Relaxed structures from a DFT study of an O vacancy near the interface of amorphous ZrO2 on amorphous Al2O3

They can include metastable forms and reference structures, such as a clean host or a free molecule. Learned potentials proposed many of the starting structures, and made any amorphous part.

A periodic cell (Al52O157Zr40, charge +2), relaxed in r2SCAN:
249
Lattice="11 0 0 0 11 0 0 0 23.5601" pbc="T T T"
Al 3.323 6.887 0.006
O 0.691 4.376 0.055
Al 7.889 5.729 0.171
Zr 0.104 6.439 0.161
O 3.735 5.017 0.324
Zr 1.162 9.327 0.322
O 2.295 0.043 0.475
Zr 4.447 2.615 0.521
O 9.52 3.021 0.534
Zr 4.479 10.149 0.685
Zr 8.056 1.705 0.84
O 7.182 7.213 0.77
O 1.757 7.367 1.143
O 10.156 8.213 1.072
Zr 8.104 8.917 1.077
O 4.443 7.544 1.272
O 6.309 9.954 1.475
O 8.686 10.954 1.502
O 0.879 1.839 1.575
O 7.581 4.905 1.726
O 4.225 1.253 1.88
Zr 5.479 5.831 1.938
O 5.106 3.764 2.11
O 10.362 5.759 2.075
Zr 0.013 3.681 2.168
O 1.008 9.569 2.394
O 3.541 9.876 2.439
O 6.909 1.624 2.579
Zr 2.14 0.505 2.693
O 1.652 4.198 3.006
Zr 10.779 7.866 3.07
Zr 3.058 7.958 3.059
O 8.359 8.915 3.123
O 3.956 6.149 3.336
Zr 7.325 10.772 3.373
O 6.605 6.562 3.489
O 9.519 3.481 3.633
Zr 8.319 5.215 3.574
Zr 5.157 2.415 3.673
O 1.417 6.904 3.745
O 3.313 1.517 4.098
O 8.927 0.532 4.378
O 0.973 0.647 4.384
O 6.968 3.853 4.386
O 9.422 6.889 4.351
Zr 2.569 5.094 4.532
O 6.114 9.591 4.487
O 4.343 3.962 4.688
Zr 7.46 7.928 4.894
O 3.45 8.552 4.939
O 0.037 8.848 4.903
Zr 8.358 2.386 5.135
O 6.398 1.438 5.163
Zr 10.463 10.707 5.538
O 1.786 3.435 5.58
O 7.563 5.933 5.747
O 8.71 9.261 5.826
Zr 2.28 1.413 5.917
Zr 5.698 4.908 5.973
Zr 4.709 9.445 6.149
O 1.507 5.987 6.169
Zr 10.742 7.171 6.196
O 4.098 0.423 6.317
O 10.161 1.896 6.253
O 10.141 5.157 6.3
O 4.082 6.046 6.412
O 6.438 8.302 6.649
O 1.292 10.831 6.754
O 7.933 3.261 6.91
O 4.899 3.303 7.136
Zr 0.739 4.122 7.178
Zr 5.72 1.407 7.392
O 7.765 0.737 7.47
O 1.02 8.117 7.511
Zr 8.479 5.159 7.597
Zr 7.795 9.648 7.611
O 9.921 10.484 7.619
Zr 2.769 6.933 7.739
O 9.366 7.237 7.779
O 1.662 2.342 7.863
O 6.407 5.291 7.93
O 3.694 8.774 7.938
O 5.801 10.359 7.953
Zr 9.472 1.654 8.185
O 10.078 3.737 8.462
Zr 0.736 9.93 8.493
O 1.521 5.428 8.562
O 4 1.018 8.913
Zr 5.091 4.206 9.012
O 6.175 2.402 9.188
O 4.098 6.058 9.419
O 0.031 0.825 9.486
O 8.377 9.28 9.512
Zr 4.314 10.061 9.54
O 8.559 5.537 9.63
Zr 2.248 1.802 9.765
O 3.224 3.669 9.772
O 2.201 10.441 9.865
Zr 9.477 7.42 9.951
O 8.899 2.169 10.099
O 5.782 8.516 10.147
O 0.039 8.755 10.072
O 2.287 7.414 10.236
Zr 2.131 5.34 10.504
O 0.848 3.697 10.644
Zr 9.63 4.021 10.614
O 5.81 10.949 10.739
O 5.635 4.072 11.035
Zr 5.624 1.901 11.087
O 10.685 6.079 11.09
Zr 4.506 7.267 11.064
Zr 7.282 9.622 11.216
Zr 10.201 0.825 11.418
O 3.702 1.669 11.451
O 3.672 9.082 11.518
O 8.469 7.866 11.631
Zr 1.56 8.96 11.569
O 1.295 1.412 11.761
O 8.239 0.329 11.932
O 8.298 4.472 12.161
Al 6.586 4.874 12.207
O 3.272 5.974 12.249
O 6.202 6.6 12.208
O 10.175 2.686 12.255
O 10.953 10.117 12.324
Al 0.886 3.136 12.351
Al 2.754 1.217 12.898
O 6.497 2.11 12.916
Al 10.787 6.286 12.871
O 1.152 7.475 13.025
Al 7.576 7.374 13.149
O 0.656 4.755 13.176
O 6.994 9.126 13.22
Al 8.122 1.344 13.501
O 2.221 2.893 13.545
O 2.107 10.489 13.454
O 4.301 0.608 13.744
O 9.123 6.331 13.706
Al 2.761 6.67 13.835
O 9.798 0.752 13.894
O 6.611 4.659 13.972
Al 8.403 4.562 14.111
Al 0.303 10.71 14.075
Al 5.64 1.526 14.363
O 3.547 8.223 14.36
Al 3.588 10.06 14.443
O 8.619 2.834 14.463
O 7.039 0.478 14.747
Al 1.474 4.098 14.775
O 4.345 5.922 14.827
O 6.803 7.369 14.95
Al 6.862 9.706 14.891
O 0.838 1.237 15.106
Al 10.201 2.138 15.072
Al 5.403 4.596 15.193
O 1.822 5.867 15.174
Al 4.975 7.566 15.353
O 10.736 9.72 15.431
O 5.231 2.803 15.538
O 10.788 3.851 15.471
O 5.185 9.561 15.552
O 3.14 0 15.921
O 8.38 5.206 15.965
O 8.151 9.225 16.024
Al 8.208 7.316 16.125
Al 2.159 1.442 16.244
O 2.337 3.272 16.153
O 9.975 7.12 16.363
O 9.679 1.31 16.556
Al 10.107 5.148 16.565
Al 9.27 10.519 16.625
Al 10.979 8.542 16.694
O 5.845 4.801 16.945
Al 1.867 6.28 16.876
O 4.843 7.306 17.122
Al 4.32 10.445 17.141
O 1.582 7.981 17.289
Al 5.518 2.703 17.356
O 0.505 5.49 17.547
O 5.328 0.935 17.621
Al 7.584 4.86 17.624
Al 8.642 1.861 17.814
O 7.267 2.954 17.781
O 7.505 6.897 17.756
O 8.031 0.203 17.92
Al 2.473 3.508 17.922
O 2.978 5.384 17.853
O 10.326 9.772 17.871
O 2.513 1.657 17.974
Al 4.678 5.699 17.973
O 9.45 4.346 18.135
O 5.48 9.57 18.233
O 2.925 10.149 18.294
Al 6.023 7.911 18.413
O 4.316 3.521 18.497
Al 6.486 10.938 18.625
Al 2.188 8.687 18.842
O 1.113 3.529 19.127
Al 0.083 5.099 19.24
Al 2.707 0.551 19.45
O 5.378 6.452 19.433
O 9.38 2.063 19.453
O 7.579 5.091 19.486
Al 10.758 10.413 19.463
O 7.325 8.596 19.598
Al 8.052 6.853 19.654
O 0.895 0.75 19.797
Al 8.765 3.844 19.826
O 9.779 6.793 19.753
O 0.742 9.006 19.843
O 3.126 7.796 20.014
O 1.143 6.253 20.078
Al 0.224 2.395 20.202
O 6.549 0.566 20.305
Al 4.087 3.342 20.262
O 3.91 1.633 20.389
Al 0.081 7.56 20.616
O 9.425 10.732 20.562
O 10.294 4.157 20.706
O 3.441 10.342 20.746
Al 8.221 1.187 20.789
O 5.472 4.086 20.946
Al 2.726 6.219 20.86
O 2.929 4.425 21.04
Al 4.888 0.282 21.247
O 7.981 2.974 21.18
Al 5.773 5.934 21.233
O 7.25 6.947 21.332
Al 3.894 8.715 21.367
Al 7.102 8.701 21.378
O 5.527 9.408 21.775
O 4.318 6.819 21.883
O 0.227 2.281 22.016
Al 6.663 3.587 22.09
O 0.122 8.013 22.316
Al 9.494 10.524 22.323
O 8.38 0.866 22.53
O 1.957 6.186 22.516
O 8.347 9.204 22.545
Al 10.266 3.761 22.597
O 6.525 5.143 22.824
O 4.778 0.704 22.948
Al 2.388 4.386 22.854
O 9.428 5.435 22.925
O 3.094 8.774 23.006
O 0.036 10.834 23.049
O 2.631 2.62 23.133
Al 1.193 1.397 23.371
O 6.412 2.56 23.434

A periodic cell (Al52O157Zr40), relaxed in r2SCAN:
249
Lattice="11 0 0 0 11 0 0 0 23.5601" pbc="T T T"
Al 3.236 7.154 0.105
O 0.65 4.537 0.163
Zr 10.964 6.589 0.153
Zr 4.615 2.381 0.438
Zr 1.078 9.479 0.387
O 9.6 3.094 0.499
O 7.042 7.245 0.534
O 2.28 0.16 0.571
O 3.682 5.438 0.586
Zr 8.136 1.776 0.815
Zr 4.446 10.062 0.98
O 10.068 8.311 1.057
Zr 8.002 8.921 1.062
O 1.631 7.572 1.29
O 4.358 7.809 1.4
O 8.598 10.931 1.43
O 7.425 4.992 1.595
O 0.807 1.94 1.691
O 6.279 9.879 1.694
Zr 5.354 5.859 1.879
O 4.334 1.099 1.962
O 5.012 3.72 2.015
O 10.187 5.882 2.123
Zr 10.98 3.819 2.166
O 0.761 9.812 2.406
O 6.964 1.636 2.585
O 3.337 9.897 2.666
Zr 2.083 0.612 2.768
O 1.61 4.338 3.048
Zr 10.643 8.045 3.062
O 8.455 8.942 3.111
Zr 2.958 7.964 3.231
Zr 8.273 5.349 3.408
O 3.929 6.185 3.374
O 6.63 6.713 3.381
Zr 7.407 10.799 3.44
Zr 5.186 2.408 3.592
O 9.478 3.605 3.578
O 1.252 7.05 3.914
O 3.31 1.602 4.116
O 9.059 0.722 4.218
O 6.933 3.926 4.226
O 9.385 6.971 4.399
O 0.985 0.752 4.47
O 6.054 9.587 4.455
Zr 2.643 5.03 4.592
O 4.39 3.941 4.686
Zr 7.456 7.963 4.883
Zr 8.353 2.504 5.032
O 10.918 8.966 4.961
O 6.476 1.448 5.137
O 3.416 8.455 5.127
Zr 10.418 10.832 5.532
O 1.803 3.419 5.625
O 7.523 5.984 5.696
O 8.494 9.642 5.666
Zr 2.342 1.431 5.976
Zr 5.808 4.788 5.979
Zr 10.895 7.158 6.076
Zr 4.766 9.472 6.149
O 1.597 5.937 6.175
O 4.153 0.443 6.309
O 10.054 1.974 6.277
O 10.191 5.176 6.285
O 4.157 5.957 6.443
O 7.719 3.459 6.721
O 6.492 8.327 6.663
O 1.312 10.874 6.778
O 4.869 3.285 7.182
Zr 0.743 4.136 7.21
Zr 5.773 1.445 7.428
Zr 8.496 5.25 7.54
O 1.101 8.105 7.459
O 7.802 0.818 7.617
Zr 7.82 9.706 7.587
O 9.944 10.471 7.592
Zr 2.873 6.923 7.7
O 9.385 7.321 7.653
O 1.609 2.342 7.907
O 5.836 10.384 7.931
O 6.43 5.331 7.963
O 3.758 8.771 7.965
Zr 9.568 1.626 8.253
O 10.024 3.743 8.433
Zr 0.776 9.891 8.464
O 1.535 5.466 8.552
O 4.041 1.047 8.925
Zr 5.111 4.25 9.025
O 6.218 2.457 9.201
O 4.108 6.087 9.422
O 0.041 0.768 9.519
O 8.414 9.285 9.493
Zr 4.338 10.069 9.544
O 8.61 5.589 9.573
Zr 2.264 1.801 9.795
O 3.233 3.671 9.766
O 2.226 10.457 9.824
Zr 9.498 7.45 9.91
O 8.946 2.17 10.126
O 0.081 8.733 10.054
O 5.804 8.511 10.155
O 2.306 7.428 10.288
Zr 2.129 5.345 10.498
O 0.852 3.698 10.65
Zr 9.62 4.053 10.625
O 5.864 10.969 10.7
Zr 5.625 1.913 11.073
O 5.613 4.073 11.062
O 10.689 6.063 11.09
Zr 4.503 7.288 11.09
Zr 7.312 9.619 11.195
Zr 10.219 0.843 11.463
O 3.71 1.647 11.464
O 3.702 9.139 11.462
O 8.489 7.847 11.599
Zr 1.585 8.952 11.59
O 1.307 1.429 11.775
O 8.264 0.32 11.939
O 8.271 4.47 12.143
O 3.268 5.912 12.19
O 6.2 6.571 12.208
O 10.194 2.726 12.27
Al 6.547 4.837 12.283
O 10.969 10.099 12.308
Al 0.904 3.169 12.385
Al 2.758 1.214 12.922
O 6.513 2.104 12.891
Al 10.801 6.276 12.872
O 1.161 7.452 13.026
Al 7.587 7.346 13.121
O 0.712 4.782 13.217
O 6.994 9.095 13.166
O 2.129 10.46 13.417
Al 8.147 1.337 13.508
O 2.235 2.883 13.571
O 9.137 6.316 13.689
O 4.288 0.605 13.772
Al 2.773 6.563 13.806
O 9.847 0.743 13.864
O 6.645 4.611 14.043
Al 8.432 4.552 14.147
O 3.584 8.169 14.114
Al 0.338 10.666 14.075
Al 5.652 1.514 14.336
Al 3.615 10 14.414
O 8.667 2.817 14.456
O 4.406 5.833 14.625
O 7.047 0.455 14.698
Al 6.874 9.682 14.837
Al 1.548 4.063 14.873
O 6.799 7.312 14.899
O 0.871 1.177 15.105
Al 10.241 2.113 15.102
Al 4.928 7.501 15.161
Al 5.417 4.585 15.299
O 1.979 5.805 15.261
O 5.201 9.469 15.432
O 10.826 9.62 15.399
O 5.256 2.761 15.526
O 10.844 3.82 15.498
O 8.239 9.174 15.839
O 3.12 10.818 15.937
O 8.455 5.197 15.967
Al 8.214 7.302 16.089
O 2.4 3.165 16.202
Al 2.198 1.325 16.251
O 9.986 7.071 16.402
O 9.658 1.21 16.512
Al 10.254 5.178 16.628
Al 9.335 10.412 16.559
Al 0.064 8.443 16.694
O 4.269 7.311 16.809
O 5.87 4.943 17.015
Al 2.293 6.222 17.008
Al 4.347 10.254 17.162
Al 5.552 2.307 17.276
O 1.622 7.887 17.339
O 5.398 0.62 17.546
O 7.269 2.835 17.474
Al 7.62 4.652 17.48
O 0.732 5.466 17.553
O 7.339 7.153 17.653
Al 8.527 1.653 17.751
O 10.385 9.711 17.823
O 8.036 10.972 17.822
O 2.509 1.498 17.964
Al 2.633 3.341 18.003
Al 5.574 7.544 17.958
O 9.588 4.363 18.138
O 3.18 5.162 18.135
O 5.487 9.259 18.168
O 4.471 3.133 18.366
O 2.962 10.034 18.365
Al 4.895 4.885 18.627
Al 6.784 10.269 18.809
Al 2.116 8.628 18.868
O 1.213 3.484 19.179
Al 0.159 4.944 19.21
O 7.557 5.091 19.228
O 9.079 2.053 19.343
O 5.312 6.532 19.342
Al 2.728 0.46 19.447
Al 7.925 6.97 19.432
Al 10.71 10.379 19.439
O 9.632 6.953 19.667
O 7.536 8.876 19.687
O 0.911 0.604 19.808
Al 8.742 3.83 19.788
O 0.681 8.97 19.851
O 3.006 7.838 20.139
O 1.02 6.198 20.195
O 6.61 0.405 20.297
Al 1.084 2.268 20.441
O 5.193 4.394 20.441
O 2.873 1.952 20.528
Al 10.937 7.552 20.59
O 9.431 10.779 20.559
Al 8.195 1.267 20.715
O 10.184 4.226 20.747
O 3.745 10.506 20.718
O 7.69 3.014 21.021
Al 2.593 6.271 21.016
Al 3.936 3.209 21.081
Al 5.66 6.055 21.147
O 7.212 6.939 21.166
Al 5.268 0.03 21.437
O 2.807 4.52 21.442
Al 7.22 8.666 21.394
Al 3.908 8.757 21.387
O 5.615 9.272 21.808
Al 6.272 3.457 21.897
O 4.26 6.917 21.933
O 0.446 2.418 22.104
O 10.989 8.094 22.298
Al 9.493 10.61 22.307
O 8.428 0.997 22.479
Al 10.312 3.858 22.542
O 6.336 5.083 22.588
O 8.351 9.288 22.593
O 1.881 6.398 22.687
O 9.361 5.515 22.941
O 3.056 8.929 23.03
O 4.986 0.482 23.102
O 0.007 10.972 23.092
Al 2.401 4.586 23.207
Al 1.217 1.542 23.521
O 6.579 2.667 23.497
O 2.677 2.807 23.504
Al 7.697 5.71 23.517

A periodic cell (Al52O157Zr40, charge +1, net moment 1 μB), relaxed in r2SCAN:
249
Lattice="11 0 0 0 11 0 0 0 23.5601" pbc="T T T"
Al 7.817 5.696 0.044
Al 3.322 6.954 0.046
O 0.709 4.417 0.088
Zr 0.091 6.465 0.176
Zr 1.16 9.36 0.344
Zr 4.521 2.539 0.439
O 3.739 5.148 0.42
O 2.294 0.069 0.503
O 9.589 3.041 0.564
O 7.129 7.189 0.663
Zr 4.49 10.139 0.782
Zr 8.132 1.718 0.863
O 10.131 8.2 1.065
Zr 8.078 8.867 1.06
O 1.726 7.416 1.194
O 4.435 7.594 1.328
O 6.312 9.89 1.549
O 8.67 10.892 1.481
O 0.861 1.846 1.611
O 7.564 4.918 1.65
O 4.344 1.133 1.871
Zr 5.454 5.797 1.881
O 5.09 3.714 2.076
O 10.335 5.776 2.101
Zr 0.036 3.705 2.184
O 0.894 9.649 2.39
O 3.454 9.844 2.497
O 7.001 1.607 2.642
Zr 2.118 0.508 2.705
O 1.673 4.214 3.041
Zr 3.067 7.915 3.114
Zr 10.754 7.906 3.069
O 8.423 8.877 3.115
O 3.984 6.113 3.351
O 6.649 6.6 3.418
Zr 7.396 10.729 3.369
Zr 8.323 5.251 3.476
Zr 5.179 2.367 3.612
O 9.526 3.503 3.611
O 1.396 6.936 3.791
O 3.316 1.509 4.074
O 8.978 0.576 4.346
O 6.973 3.88 4.287
O 0.98 0.669 4.415
O 9.431 6.893 4.378
O 6.114 9.579 4.467
Zr 2.632 5.05 4.567
O 4.38 3.895 4.694
Zr 7.464 7.909 4.89
O 0.015 8.869 4.933
O 3.472 8.477 5.01
Zr 8.344 2.421 5.082
O 6.405 1.47 5.207
Zr 10.457 10.726 5.536
O 1.808 3.411 5.615
O 7.538 5.951 5.742
O 8.643 9.375 5.769
Zr 2.316 1.405 5.921
Zr 5.777 4.778 5.976
Zr 4.746 9.449 6.142
O 1.539 5.947 6.169
Zr 10.799 7.145 6.167
O 4.12 0.42 6.312
O 10.097 1.945 6.277
O 10.152 5.15 6.309
O 4.116 5.948 6.417
O 6.462 8.312 6.658
O 7.748 3.386 6.783
O 1.305 10.846 6.769
O 4.852 3.275 7.182
Zr 0.732 4.111 7.191
Zr 5.756 1.424 7.398
O 7.803 0.772 7.547
O 1.069 8.093 7.494
Zr 8.468 5.185 7.578
Zr 7.809 9.666 7.598
O 9.948 10.454 7.61
Zr 2.832 6.898 7.699
O 9.379 7.265 7.738
O 1.608 2.326 7.894
O 3.726 8.755 7.943
O 5.818 10.373 7.946
O 6.397 5.305 7.964
Zr 9.552 1.606 8.228
O 10.022 3.726 8.446
Zr 0.77 9.886 8.479
O 1.521 5.439 8.561
O 4.003 1.022 8.92
Zr 5.079 4.219 9.019
O 6.19 2.425 9.205
O 4.075 6.067 9.425
O 0.034 0.769 9.519
O 8.382 9.281 9.508
Zr 4.323 10.058 9.534
O 8.57 5.558 9.616
Zr 2.253 1.793 9.774
O 3.204 3.669 9.793
Zr 9.477 7.434 9.938
O 2.215 10.426 9.86
O 8.932 2.157 10.119
O 0.051 8.74 10.068
O 5.779 8.514 10.158
O 2.283 7.42 10.292
Zr 2.109 5.351 10.51
O 0.817 3.706 10.636
Zr 9.614 4.034 10.614
O 5.814 10.954 10.729
Zr 5.618 1.904 11.088
O 5.599 4.077 11.051
O 10.674 6.081 11.097
Zr 4.481 7.276 11.082
Zr 7.281 9.622 11.208
Zr 10.188 0.842 11.45
O 3.701 1.652 11.46
O 3.68 9.098 11.528
O 8.467 7.866 11.625
Zr 1.563 8.968 11.584
O 1.291 1.429 11.767
O 8.218 0.342 11.932
O 8.262 4.464 12.152
Al 6.552 4.879 12.218
O 6.19 6.608 12.217
O 10.176 2.714 12.284
O 3.264 5.975 12.268
O 10.94 10.115 12.319
Al 0.888 3.155 12.35
Al 2.744 1.224 12.909
O 6.472 2.114 12.926
Al 10.782 6.292 12.877
O 1.139 7.483 13.046
Al 7.572 7.38 13.144
O 0.684 4.777 13.169
O 7.004 9.137 13.214
O 2.101 10.48 13.432
Al 8.093 1.339 13.508
O 2.232 2.91 13.543
O 9.108 6.319 13.696
O 4.275 0.621 13.771
O 9.781 0.745 13.877
Al 2.737 6.667 13.86
O 6.586 4.662 13.984
Al 8.38 4.558 14.101
Al 0.295 10.695 14.071
Al 5.618 1.538 14.38
O 3.528 8.227 14.356
Al 3.57 10.058 14.444
O 8.6 2.831 14.463
O 7.016 0.483 14.75
Al 1.481 4.092 14.781
O 4.324 5.937 14.826
O 6.803 7.394 14.944
Al 6.862 9.707 14.891
Al 10.198 2.128 15.043
O 0.842 1.237 15.055
Al 5.367 4.606 15.203
O 1.796 5.856 15.217
Al 4.961 7.583 15.348
O 10.786 3.84 15.43
O 10.764 9.712 15.425
O 5.186 2.821 15.539
O 5.176 9.566 15.532
O 3.101 10.961 15.931
O 8.351 5.2 15.963
O 8.156 9.259 16.03
Al 8.215 7.329 16.122
Al 2.124 1.414 16.247
O 2.304 3.256 16.181
O 9.975 7.104 16.354
O 9.707 1.334 16.549
Al 10.062 5.033 16.58
Al 10.948 8.548 16.695
Al 9.221 10.577 16.689
Al 1.77 6.24 16.929
O 5.781 4.837 16.955
O 4.823 7.365 17.116
Al 4.314 10.417 17.139
O 1.53 7.946 17.328
Al 5.423 2.693 17.371
O 5.264 0.932 17.588
Al 7.522 4.77 17.578
O 0.402 5.429 17.631
O 7.502 6.953 17.721
Al 8.717 2.052 17.797
O 7.146 2.921 17.784
O 8.04 0.331 17.919
O 2.944 5.396 17.881
O 10.3 9.78 17.877
O 2.435 1.609 17.975
Al 2.468 3.459 17.964
O 9.354 3.952 17.957
Al 4.643 5.785 17.98
O 5.545 9.608 18.21
O 2.945 10.115 18.309
Al 6.072 7.953 18.396
O 4.236 3.465 18.514
Al 6.486 0.029 18.588
Al 2.188 8.665 18.853
O 1.14 3.515 19.21
Al 0.166 5.088 19.367
O 7.713 5.119 19.357
O 5.411 6.54 19.408
Al 2.697 0.525 19.463
O 9.394 2.022 19.532
Al 10.736 10.401 19.476
Al 8.102 6.86 19.601
O 7.394 8.583 19.596
O 9.835 6.763 19.741
O 0.885 0.721 19.832
O 0.739 9.001 19.84
Al 8.725 3.792 19.852
O 3.128 7.793 20.034
Al 0.21 2.355 20.231
O 1.186 6.256 20.153
O 6.535 0.561 20.297
Al 4.138 3.336 20.343
O 3.894 1.613 20.372
Al 0.098 7.569 20.635
O 9.406 10.683 20.577
O 5.576 4.24 20.652
O 10.255 4.16 20.702
Al 8.201 1.179 20.795
O 3.43 10.335 20.768
Al 2.773 6.231 20.928
O 7.843 2.955 21.143
O 2.984 4.44 21.132
Al 4.892 0.277 21.244
Al 5.787 5.959 21.199
O 7.31 6.902 21.319
Al 3.911 8.719 21.381
Al 7.133 8.673 21.36
O 5.557 9.378 21.716
O 4.338 6.845 21.896
O 0.247 2.315 22.04
Al 6.416 3.474 22.03
O 0.117 8.033 22.326
Al 9.498 10.518 22.338
O 8.433 0.893 22.534
Al 10.29 3.785 22.626
O 1.971 6.226 22.567
O 8.344 9.201 22.555
O 6.416 5.074 22.774
Al 2.437 4.425 22.94
O 9.43 5.438 22.921
O 4.825 0.624 22.964
O 3.104 8.793 23.033
O 0.044 10.855 23.052
O 2.618 2.654 23.237
Al 1.196 1.427 23.405
O 6.557 2.566 23.545

A periodic cell (Al52O157Zr40), relaxed in r2SCAN:
249
Lattice="11 0 0 0 11 0 0 0 23.5601" pbc="T T T"
Al 3.307 6.969 0.013
O 0.737 4.413 0.068
Zr 0.095 6.462 0.149
Zr 1.188 9.379 0.335
Zr 4.571 2.513 0.406
O 3.711 5.191 0.434
O 2.341 0.076 0.466
O 9.661 3.019 0.55
O 7.16 7.221 0.573
Zr 4.604 9.994 0.65
Zr 8.174 1.745 0.851
O 10.164 8.171 1.107
Zr 8.135 8.852 1.125
O 1.74 7.43 1.177
O 4.476 7.613 1.245
O 7.637 4.96 1.489
O 8.694 10.904 1.507
O 0.93 1.822 1.607
O 6.358 9.872 1.598
Zr 5.515 5.776 1.759
O 4.348 1.209 1.907
O 5.161 3.739 2.021
O 10.409 5.73 2.071
Zr 0.121 3.673 2.169
O 0.969 9.662 2.382
O 3.547 9.829 2.4
Zr 2.242 0.496 2.66
O 7.09 1.667 2.677
Zr 10.917 7.835 3.048
O 1.741 4.188 3.053
Zr 3.202 7.911 3.057
O 8.458 8.929 3.18
Zr 8.397 5.248 3.293
O 4.107 6.117 3.308
O 6.764 6.601 3.327
Zr 7.421 10.766 3.35
Zr 5.204 2.405 3.577
O 9.572 3.465 3.555
O 1.57 6.888 3.708
O 3.364 1.509 4.102
O 7.053 3.946 4.253
O 9.497 6.843 4.281
O 1.029 0.688 4.405
O 6.226 9.636 4.534
O 8.942 0.487 4.551
Zr 2.672 5.112 4.561
O 4.428 3.922 4.664
Zr 7.485 7.888 4.856
O 0.159 8.832 4.856
O 3.583 8.503 4.951
Zr 8.364 2.464 5.079
O 6.392 1.548 5.206
Zr 10.601 10.649 5.474
O 1.866 3.449 5.622
O 7.486 6.04 5.824
Zr 2.356 1.439 5.918
O 8.921 8.938 5.945
Zr 5.814 4.759 5.96
O 1.429 5.989 6.106
Zr 10.573 7.224 6.211
Zr 4.775 9.458 6.177
O 4.15 0.428 6.325
O 10.127 2.175 6.289
O 10.042 5.209 6.332
O 4.049 5.927 6.384
O 6.498 8.381 6.666
O 7.64 3.436 6.751
O 1.345 10.858 6.767
Zr 0.644 4.128 7.093
O 4.813 3.269 7.175
Zr 5.781 1.446 7.363
O 7.845 0.799 7.484
O 0.976 8.115 7.467
O 9.974 10.516 7.542
Zr 2.744 6.884 7.627
Zr 7.868 9.682 7.593
Zr 8.395 5.201 7.657
O 1.531 2.355 7.895
O 9.331 7.197 7.897
O 3.696 8.749 7.917
O 6.332 5.317 7.988
O 5.847 10.408 7.98
Zr 9.595 1.636 8.197
O 9.957 3.779 8.471
O 1.479 5.421 8.513
Zr 0.763 9.888 8.485
O 3.957 1.019 8.911
Zr 5.022 4.206 9.008
O 6.168 2.422 9.202
O 4.02 6.059 9.404
O 0.032 0.755 9.509
O 8.358 9.316 9.506
Zr 4.308 10.055 9.517
Zr 2.225 1.797 9.747
O 8.476 5.541 9.707
O 3.152 3.671 9.784
O 2.203 10.405 9.862
Zr 9.448 7.418 9.995
O 8.932 2.13 10.092
O 0.015 8.746 10.06
O 5.759 8.504 10.152
O 2.233 7.418 10.272
Zr 2.064 5.357 10.464
O 0.768 3.725 10.65
Zr 9.577 4.018 10.624
O 5.757 10.947 10.758
O 5.565 4.08 11.049
Zr 5.607 1.908 11.089
O 10.642 6.078 11.117
Zr 4.455 7.25 11.062
Zr 7.235 9.625 11.21
Zr 10.167 0.825 11.433
O 3.689 1.687 11.451
O 3.661 9.067 11.518
Zr 1.546 8.952 11.576
O 1.273 1.436 11.739
O 8.431 7.891 11.659
O 8.189 0.34 11.932
O 8.23 4.428 12.178
Al 6.525 4.87 12.223
O 6.165 6.599 12.224
O 10.142 2.68 12.285
O 3.234 5.969 12.257
O 10.931 10.115 12.292
Al 0.852 3.147 12.351
Al 2.731 1.223 12.879
O 6.461 2.118 12.931
Al 10.759 6.28 12.9
O 1.125 7.459 13.033
O 0.627 4.751 13.199
Al 7.531 7.381 13.165
O 6.94 9.137 13.214
O 2.103 10.495 13.388
Al 8.08 1.325 13.515
O 2.187 2.885 13.552
O 9.076 6.301 13.702
O 4.263 0.624 13.759
O 9.753 0.702 13.898
Al 2.714 6.659 13.858
O 6.562 4.66 13.998
Al 8.356 4.543 14.102
Al 0.295 10.662 14.053
Al 5.598 1.542 14.376
O 3.508 8.219 14.359
Al 3.548 10.051 14.424
O 8.582 2.816 14.482
O 6.984 0.481 14.759
Al 1.446 4.07 14.792
O 4.303 5.931 14.838
Al 6.832 9.703 14.887
O 6.786 7.407 14.971
O 0.796 1.204 15.08
Al 10.162 2.082 15.075
Al 5.352 4.607 15.225
O 1.772 5.836 15.222
O 10.978 9.509 15.281
Al 4.929 7.578 15.379
O 10.761 3.803 15.466
O 5.154 9.554 15.539
O 5.174 2.814 15.557
O 3.096 10.951 15.911
O 8.316 5.207 16.001
O 8.171 9.285 15.99
Al 2.115 1.4 16.212
O 2.305 3.245 16.176
Al 8.186 7.34 16.172
O 9.945 7.073 16.38
O 9.611 1.273 16.563
Al 10.036 5.014 16.601
Al 10.954 8.515 16.649
Al 9.061 10.576 16.816
Al 1.757 6.199 16.94
O 5.798 4.855 16.963
O 4.771 7.347 17.145
Al 4.292 10.394 17.131
O 1.511 7.895 17.347
Al 5.391 2.653 17.386
O 5.204 0.912 17.643
Al 7.521 4.649 17.564
O 0.375 5.398 17.662
Al 8.697 2.039 17.841
O 7.105 2.865 17.794
O 7.487 7.163 17.785
O 10.284 9.772 17.817
O 2.426 1.572 17.925
O 9.322 3.852 17.907
O 2.935 5.36 17.895
O 7.974 0.316 18.04
Al 2.514 3.404 17.972
Al 4.641 5.751 18.015
O 5.535 9.605 18.19
O 2.914 10.082 18.295
O 4.26 3.45 18.527
Al 6.001 7.965 18.461
Al 6.397 0.025 18.693
Al 2.174 8.629 18.845
O 1.192 3.468 19.213
O 7.792 5.165 19.269
Al 2.675 0.507 19.405
Al 0.315 5.03 19.391
O 5.381 6.551 19.436
Al 10.708 10.375 19.442
O 9.41 2.023 19.558
Al 8.063 6.915 19.619
O 0.868 0.678 19.785
O 9.768 6.944 19.808
O 7.19 8.554 19.831
O 0.747 9.022 19.83
Al 8.761 3.829 19.86
O 1.2 6.324 20.12
O 3.15 7.886 20.08
Al 0.244 2.309 20.22
O 6.49 0.647 20.349
O 3.502 1.76 20.367
Al 4.185 3.365 20.437
O 5.647 4.318 20.532
O 9.393 10.666 20.559
O 10.304 4.199 20.665
Al 0.088 7.616 20.652
O 3.787 10.439 20.687
Al 8.196 1.202 20.814
Al 2.786 6.302 20.938
O 3.009 4.513 21.132
O 7.883 3.006 21.16
Al 5.737 5.937 21.225
Al 4.802 0.832 21.275
Al 4.012 8.815 21.4
O 7.354 6.757 21.454
Al 7.104 8.549 21.612
Al 6.319 3.38 21.942
O 4.316 6.832 21.898
O 0.278 2.32 22.014
O 5.582 9.128 22.224
O 0.125 8.07 22.342
Al 9.524 10.506 22.32
O 8.468 0.885 22.532
Al 10.318 3.783 22.615
O 1.942 6.242 22.551
O 8.422 9.173 22.621
O 6.264 4.998 22.81
Al 2.457 4.441 22.93
O 9.455 5.427 22.869
O 4.842 0.591 23.012
O 3.052 8.799 22.967
O 0.068 10.871 23.034
O 2.65 2.673 23.234
Al 1.238 1.433 23.391
Al 7.768 5.757 23.351
O 6.608 2.56 23.55
